Relaxed structures from a DFT study of SiBr4 adsorbed on Si/Ti-terminated C54-TiSi2(131) (axes a < b < c)

They can include metastable forms and reference structures, such as a clean host or a free molecule. Learned potentials proposed many of the starting structures, and made any amorphous part.

A slab (Br4Si49Ti24), relaxed in rev-vdW-DF2 with the first 36 atoms held:
77
Lattice="11.2998 0 0 -0.3276 9.7828 0 0 0 27.5" pbc="T T F"
Ti 2.534 0.134 6.02
Si -0.004 1.211 6
Si 8.731 2.317 6.04
Ti 6.192 3.394 6.02
Si 3.653 4.472 6
Si 1.088 5.578 6.04
Ti 9.849 6.655 6.02
Si 7.311 7.733 6
Si 4.746 8.839 6.04
Si 6.667 0.95 6.575
Si 4.103 2.057 6.615
Ti 1.564 3.134 6.595
Si 10.325 4.211 6.575
Si 7.76 5.317 6.615
Ti 5.221 6.395 6.595
Si 2.682 7.472 6.575
Si 0.117 8.578 6.615
Ti 8.879 9.656 6.595
Si 4.083 0.167 8.302
Si 1.518 1.274 8.342
Ti 10.279 2.351 8.322
Si 7.74 3.428 8.302
Si 5.175 4.535 8.342
Ti 2.636 5.612 8.322
Si 0.098 6.689 8.302
Si 8.832 7.796 8.342
Ti 6.294 8.873 8.322
Si 8.189 1.013 8.918
Ti 5.651 2.09 8.898
Si 3.112 3.168 8.878
Si 0.547 4.274 8.918
Ti 9.308 5.351 8.898
Si 6.769 6.428 8.878
Si 4.204 7.535 8.918
Ti 1.666 8.612 8.898
Si 10.427 9.69 8.878
Ti 3.067 1.307 10.623
Si 0.509 2.409 10.613
Si 4.187 5.644 10.642
Si 7.823 8.907 10.617
Si 5.593 0.252 10.677
Si 9.244 3.511 10.696
Ti 6.706 4.59 10.686
Si 1.608 6.777 10.693
Ti 10.354 7.853 10.686
Si 10.845 5.387 11.138
Si 0.972 0.004 11.247
Ti 9.739 1.032 11.15
Si 7.231 2.133 11.189
Si 4.631 3.223 11.225
Ti 2.095 4.313 11.247
Ti 5.74 7.565 11.228
Si 3.227 8.668 11.227
Si 8.25 6.528 11.29
Si 1.993 2.395 12.805
Ti 7.115 0.27 12.886
Si 4.663 1.323 12.863
Si 8.351 4.545 12.9
Ti 3.153 6.812 12.905
Ti 10.806 3.553 12.983
Si 5.664 5.741 13.016
Si 0.659 7.957 13.01
Si 9.236 9.02 12.953
Si 0.982 5.588 13.291
Si 11.225 0.99 13.391
Ti 9.836 6.574 13.435
Si 8.78 2.037 13.472
Si 3.622 4.262 13.487
Si 7.263 7.574 13.516
Si 4.751 8.639 13.54
Ti 2.556 0.082 13.585
Ti 6.217 3.265 13.585
Si 2.577 3.479 15.532
Br 0.199 3.49 15.743
Br 2.923 1.103 16.008
Br 6.332 3.292 15.973
Br 3.125 4.432 17.493

A slab (Br4Si49Ti24), relaxed in rev-vdW-DF2 with the first 36 atoms held:
77
Lattice="11.2998 0 0 -0.3276 9.7828 0 0 0 27.5" pbc="T T F"
Ti 2.534 0.134 6.02
Si -0.004 1.211 6
Si 8.731 2.317 6.04
Ti 6.192 3.394 6.02
Si 3.653 4.472 6
Si 1.088 5.578 6.04
Ti 9.849 6.655 6.02
Si 7.311 7.733 6
Si 4.746 8.839 6.04
Si 6.667 0.95 6.575
Si 4.103 2.057 6.615
Ti 1.564 3.134 6.595
Si 10.325 4.211 6.575
Si 7.76 5.317 6.615
Ti 5.221 6.395 6.595
Si 2.682 7.472 6.575
Si 0.117 8.578 6.615
Ti 8.879 9.656 6.595
Si 4.083 0.167 8.302
Si 1.518 1.274 8.342
Ti 10.279 2.351 8.322
Si 7.74 3.428 8.302
Si 5.175 4.535 8.342
Ti 2.636 5.612 8.322
Si 0.098 6.689 8.302
Si 8.832 7.796 8.342
Ti 6.294 8.873 8.322
Si 8.189 1.013 8.918
Ti 5.651 2.09 8.898
Si 3.112 3.168 8.878
Si 0.547 4.274 8.918
Ti 9.308 5.351 8.898
Si 6.769 6.428 8.878
Si 4.204 7.535 8.918
Ti 1.666 8.612 8.898
Si 10.427 9.69 8.878
Si 4.186 5.653 10.627
Si 7.833 8.904 10.609
Si 5.582 0.26 10.685
Ti 3.05 1.337 10.671
Si 0.509 2.4 10.657
Si 9.262 3.518 10.703
Ti 6.714 4.593 10.656
Si 1.615 6.763 10.665
Ti 10.367 7.831 10.68
Ti 9.735 1.029 11.205
Si 7.217 2.143 11.182
Ti 2.11 4.294 11.161
Si 10.871 5.382 11.238
Ti 5.743 7.574 11.196
Si 3.23 8.674 11.175
Si 0.956 0.001 11.263
Si 4.623 3.263 11.279
Si 8.258 6.528 11.304
Ti 7.111 0.242 12.871
Si 4.67 1.296 12.907
Si 8.305 4.585 12.871
Ti 3.149 6.803 12.875
Si 0.721 7.786 12.851
Si 9.248 8.967 12.927
Si 1.99 2.487 12.96
Ti 10.767 3.538 13.044
Si 5.643 5.74 12.95
Si 0.011 0.94 13.41
Si 8.633 2.113 13.391
Ti 2.534 0.004 13.456
Ti 6.198 3.286 13.54
Si 3.589 4.323 13.455
Si 1.166 5.347 13.48
Si 7.217 7.553 13.535
Si 4.742 8.626 13.525
Ti 9.828 6.543 13.627
Si 8.833 5.325 15.807
Br 10.887 7.39 15.8
Br 10.36 3.449 15.864
Br 6.664 3.907 15.942
Br 8.59 5.86 17.998

A slab (Br4Si49Ti24), relaxed in rev-vdW-DF2 with the first 36 atoms held:
77
Lattice="11.2998 0 0 -0.3276 9.7828 0 0 0 27.5" pbc="T T F"
Ti 2.534 0.134 6.02
Si -0.004 1.211 6
Si 8.731 2.317 6.04
Ti 6.192 3.394 6.02
Si 3.653 4.472 6
Si 1.088 5.578 6.04
Ti 9.849 6.655 6.02
Si 7.311 7.733 6
Si 4.746 8.839 6.04
Si 6.667 0.95 6.575
Si 4.103 2.057 6.615
Ti 1.564 3.134 6.595
Si 10.325 4.211 6.575
Si 7.76 5.317 6.615
Ti 5.221 6.395 6.595
Si 2.682 7.472 6.575
Si 0.117 8.578 6.615
Ti 8.879 9.656 6.595
Si 4.083 0.167 8.302
Si 1.518 1.274 8.342
Ti 10.279 2.351 8.322
Si 7.74 3.428 8.302
Si 5.175 4.535 8.342
Ti 2.636 5.612 8.322
Si 0.098 6.689 8.302
Si 8.832 7.796 8.342
Ti 6.294 8.873 8.322
Si 8.189 1.013 8.918
Ti 5.651 2.09 8.898
Si 3.112 3.168 8.878
Si 0.547 4.274 8.918
Ti 9.308 5.351 8.898
Si 6.769 6.428 8.878
Si 4.204 7.535 8.918
Ti 1.666 8.612 8.898
Si 10.427 9.69 8.878
Si 0.517 2.392 10.628
Si 4.173 5.65 10.624
Si 7.829 8.912 10.627
Si 5.601 0.258 10.684
Ti 3.049 1.331 10.675
Si 9.261 3.522 10.682
Ti 6.703 4.589 10.683
Si 1.617 6.781 10.681
Ti 10.359 7.85 10.678
Ti 9.729 1.042 11.198
Si 7.231 2.146 11.18
Ti 2.089 4.306 11.216
Si 10.887 5.41 11.183
Ti 5.749 7.559 11.203
Si 3.24 8.673 11.193
Si 0.956 0.001 11.283
Si 4.608 3.261 11.283
Si 8.269 6.521 11.28
Ti 7.134 0.286 12.893
Si 4.679 1.283 12.905
Ti 10.793 3.545 12.892
Si 8.342 4.544 12.909
Ti 3.15 6.798 12.891
Si 0.691 7.811 12.897
Si 1.986 2.464 12.965
Si 5.637 5.73 12.967
Si 9.294 8.993 12.969
Ti 6.215 3.26 13.445
Ti 9.869 6.528 13.448
Ti 2.548 0 13.5
Si 11.259 1.05 13.453
Si 8.756 2.106 13.525
Si 3.631 4.308 13.494
Si 1.095 5.384 13.525
Si 7.279 7.575 13.491
Si 4.772 8.627 13.499
Br 2.42 9.477 16.162
Br 1.209 2.99 16.73
Br 10.18 9.745 17.096
Si 1.193 0.886 17.397
Br 1.826 0.686 19.513

A slab (Br4Si49Ti24), relaxed in rev-vdW-DF2 with the first 36 atoms held:
77
Lattice="11.2998 0 0 -0.3276 9.7828 0 0 0 27.5" pbc="T T F"
Ti 2.534 0.134 6.02
Si -0.004 1.211 6
Si 8.731 2.317 6.04
Ti 6.192 3.394 6.02
Si 3.653 4.472 6
Si 1.088 5.578 6.04
Ti 9.849 6.655 6.02
Si 7.311 7.733 6
Si 4.746 8.839 6.04
Si 6.667 0.95 6.575
Si 4.103 2.057 6.615
Ti 1.564 3.134 6.595
Si 10.325 4.211 6.575
Si 7.76 5.317 6.615
Ti 5.221 6.395 6.595
Si 2.682 7.472 6.575
Si 0.117 8.578 6.615
Ti 8.879 9.656 6.595
Si 4.083 0.167 8.302
Si 1.518 1.274 8.342
Ti 10.279 2.351 8.322
Si 7.74 3.428 8.302
Si 5.175 4.535 8.342
Ti 2.636 5.612 8.322
Si 0.098 6.689 8.302
Si 8.832 7.796 8.342
Ti 6.294 8.873 8.322
Si 8.189 1.013 8.918
Ti 5.651 2.09 8.898
Si 3.112 3.168 8.878
Si 0.547 4.274 8.918
Ti 9.308 5.351 8.898
Si 6.769 6.428 8.878
Si 4.204 7.535 8.918
Ti 1.666 8.612 8.898
Si 10.427 9.69 8.878
Si 0.52 2.377 10.631
Si 4.177 5.653 10.637
Si 7.837 8.912 10.64
Si 5.597 0.259 10.684
Ti 3.047 1.324 10.685
Si 9.262 3.519 10.682
Ti 6.706 4.593 10.665
Si 1.612 6.786 10.696
Ti 10.361 7.848 10.662
Ti 9.732 1.039 11.212
Si 7.228 2.152 11.18
Ti 2.102 4.298 11.159
Si 10.895 5.409 11.209
Ti 5.75 7.558 11.159
Si 3.241 8.66 11.198
Si 4.615 3.262 11.275
Si 8.272 6.521 11.284
Si 0.621 9.76 11.325
Ti 7.136 0.293 12.892
Si 4.701 1.294 12.882
Si 1.968 2.496 12.936
Ti 10.787 3.537 12.908
Si 8.322 4.54 12.851
Ti 3.152 6.801 12.926
Si 0.683 7.79 12.95
Si 5.653 5.745 12.975
Si 9.317 8.985 13.006
Si 7.21 7.598 13.434
Ti 2.542 0.018 13.534
Si 11.254 1.045 13.5
Si 8.742 2.111 13.535
Ti 6.206 3.27 13.453
Si 3.619 4.286 13.466
Si 1.141 5.325 13.486
Si 4.8 8.611 13.486
Ti 9.842 6.503 13.595
Si 1.259 8.87 15.694
Br 9.648 6.176 15.945
Br 3.259 0.834 16.017
Br 2.208 7.039 16.647
Br 10.912 9.519 17.069

A slab (Br4Si49Ti24), relaxed in rev-vdW-DF2 with the first 36 atoms held:
77
Lattice="11.2998 0 0 -0.3276 9.7828 0 0 0 27.5" pbc="T T F"
Ti 2.534 0.134 6.02
Si -0.004 1.211 6
Si 8.731 2.317 6.04
Ti 6.192 3.394 6.02
Si 3.653 4.472 6
Si 1.088 5.578 6.04
Ti 9.849 6.655 6.02
Si 7.311 7.733 6
Si 4.746 8.839 6.04
Si 6.667 0.95 6.575
Si 4.103 2.057 6.615
Ti 1.564 3.134 6.595
Si 10.325 4.211 6.575
Si 7.76 5.317 6.615
Ti 5.221 6.395 6.595
Si 2.682 7.472 6.575
Si 0.117 8.578 6.615
Ti 8.879 9.656 6.595
Si 4.083 0.167 8.302
Si 1.518 1.274 8.342
Ti 10.279 2.351 8.322
Si 7.74 3.428 8.302
Si 5.175 4.535 8.342
Ti 2.636 5.612 8.322
Si 0.098 6.689 8.302
Si 8.832 7.796 8.342
Ti 6.294 8.873 8.322
Si 8.189 1.013 8.918
Ti 5.651 2.09 8.898
Si 3.112 3.168 8.878
Si 0.547 4.274 8.918
Ti 9.308 5.351 8.898
Si 6.769 6.428 8.878
Si 4.204 7.535 8.918
Ti 1.666 8.612 8.898
Si 10.427 9.69 8.878
Si 0.516 2.393 10.625
Si 4.174 5.656 10.619
Si 7.828 8.915 10.637
Si 5.599 0.261 10.7
Ti 3.048 1.337 10.685
Si 9.259 3.511 10.678
Ti 6.703 4.581 10.678
Si 1.609 6.778 10.674
Ti 10.365 7.85 10.672
Ti 9.738 1.035 11.186
Si 7.218 2.131 11.194
Ti 2.083 4.308 11.193
Si 10.882 5.406 11.174
Si 8.279 6.511 11.247
Si 3.232 8.67 11.169
Si 0.95 0.006 11.277
Si 4.607 3.272 11.277
Ti 5.746 7.566 11.252
Si 4.651 1.339 12.926
Ti 10.792 3.551 12.883
Si 8.337 4.569 12.905
Ti 3.131 6.789 12.876
Si 0.694 7.811 12.89
Si 9.327 8.991 12.944
Ti 7.131 0.272 12.991
Si 1.971 2.488 12.975
Si 5.604 5.705 12.968
Ti 2.526 0.024 13.443
Si 8.758 2.149 13.416
Ti 9.875 6.521 13.44
Si 7.368 7.466 13.421
Si 4.623 8.69 13.426
Si 11.26 1.064 13.482
Ti 6.211 3.285 13.521
Si 3.572 4.321 13.485
Si 1.104 5.364 13.524
Br 6.679 9.632 15.7
Br 6.158 3.604 16.128
Si 7.425 1.807 17.05
Br 9.558 2.499 17.18
Br 6.6 1.524 19.119
